Relaxed structures from a DFT study of gaseous Mo(EtCp)2H2; name: bis(ethylcyclopentadienyl)dihydridomolybdenum

They can include metastable forms and fragments. An ion may have rearranged or come apart. Learned potentials proposed many of the starting structures.

The neutral form of Mo(EtCp)2H2 (14 C, 20 H and 1 Mo atoms, singlet), relaxed in ωB97X-D3(BJ):
35
pbc="F F F"
Mo 0.265 -0.671 -0.491
C 2.199 0.486 -1.015
C 1.1 1.317 -1.369
C 0.847 2.727 -0.904
C 1.399 3.05 0.482
C 0.325 0.618 -2.346
C 0.973 -0.637 -2.597
C 2.133 -0.727 -1.761
H 2.967 0.734 -0.285
H -0.238 2.911 -0.932
H 1.298 3.407 -1.649
H 1.152 4.084 0.768
H 0.977 2.367 1.233
H 2.496 2.953 0.513
H -0.558 1.01 -2.847
H 0.657 -1.379 -3.328
H 2.862 -1.534 -1.735
C -0.435 -2.141 1.154
C -1.55 -1.327 0.812
C -2.379 -0.49 1.752
C -1.628 0.031 2.974
C -1.825 -1.527 -0.576
C -0.879 -2.485 -1.072
C -0.006 -2.86 0.001
H 0.023 -2.202 2.139
H -2.806 0.35 1.183
H -3.233 -1.11 2.081
H -2.285 0.657 3.598
H -1.261 -0.793 3.606
H -0.76 0.633 2.664
H -2.648 -1.075 -1.126
H -0.853 -2.886 -2.083
H 0.797 -3.593 -0.033
H -0.364 0.637 0.331
H 1.242 -0.536 0.86

The cation of Mo(EtCp)2H2 (14 C, 20 H and 1 Mo atoms, charge +1, doublet), relaxed in ωB97X-D3(BJ):
35
pbc="F F F"
Mo -0.016 -0.565 -0.813
C 2.09 0.358 -0.71
C 1.206 1.377 -1.174
C 1.003 2.746 -0.582
C 1.32 2.852 0.906
C 0.662 0.919 -2.425
C 1.227 -0.35 -2.729
C 2.106 -0.7 -1.666
H 2.662 0.388 0.216
H -0.029 3.07 -0.787
H 1.657 3.431 -1.15
H 1.132 3.873 1.266
H 0.694 2.165 1.497
H 2.376 2.621 1.115
H -0.02 1.485 -3.057
H 1.016 -0.949 -3.615
H 2.7 -1.611 -1.6
C -0.139 -1.976 1.002
C -1.437 -1.417 0.815
C -2.269 -0.675 1.827
C -1.472 0.024 2.923
C -1.891 -1.843 -0.482
C -0.892 -2.669 -1.065
C 0.196 -2.747 -0.149
H 0.49 -1.839 1.882
H -2.915 0.04 1.295
H -2.946 -1.421 2.278
H -2.149 0.55 3.611
H -0.888 -0.691 3.523
H -0.778 0.767 2.5
H -2.866 -1.617 -0.911
H -0.947 -3.15 -2.042
H 1.116 -3.311 -0.294
H -1.336 0.191 -1.475
H -0.662 0.676 0.072

The anion of Mo(EtCp)2H2 (14 C, 20 H and 1 Mo atoms, charge -1, doublet), relaxed in ωB97X-D3(BJ):
35
pbc="F F F"
Mo -0.111 0.628 0.468
C 0.988 1.162 -1.913
C 2.026 0.595 -1.167
C 2.896 -0.577 -1.541
C 2.496 -1.276 -2.84
C 2.111 1.305 0.084
C 1.173 2.392 0.04
C 0.4 2.239 -1.16
H 0.613 0.791 -2.869
H 2.893 -1.304 -0.71
H 3.944 -0.231 -1.626
H 3.16 -2.13 -3.056
H 1.463 -1.654 -2.785
H 2.548 -0.582 -3.695
H 2.884 1.159 0.838
H 1.082 3.194 0.769
H -0.365 2.925 -1.521
C -0.321 -1.553 1.216
C -1.569 -0.844 1.319
C -2.332 -0.638 2.605
C -3.406 0.447 2.543
C -2.021 -0.582 -0.023
C -1.087 -1.187 -0.922
C -0.06 -1.781 -0.171
H 0.256 -1.945 2.053
H -2.805 -1.598 2.894
H -1.606 -0.389 3.395
H -3.903 0.567 3.521
H -2.949 1.403 2.248
H -4.184 0.198 1.802
H -2.954 -0.097 -0.304
H -1.125 -1.121 -2.011
H 0.828 -2.268 -0.575
H -1.215 1.811 0.988
H 0.252 0.943 2.106
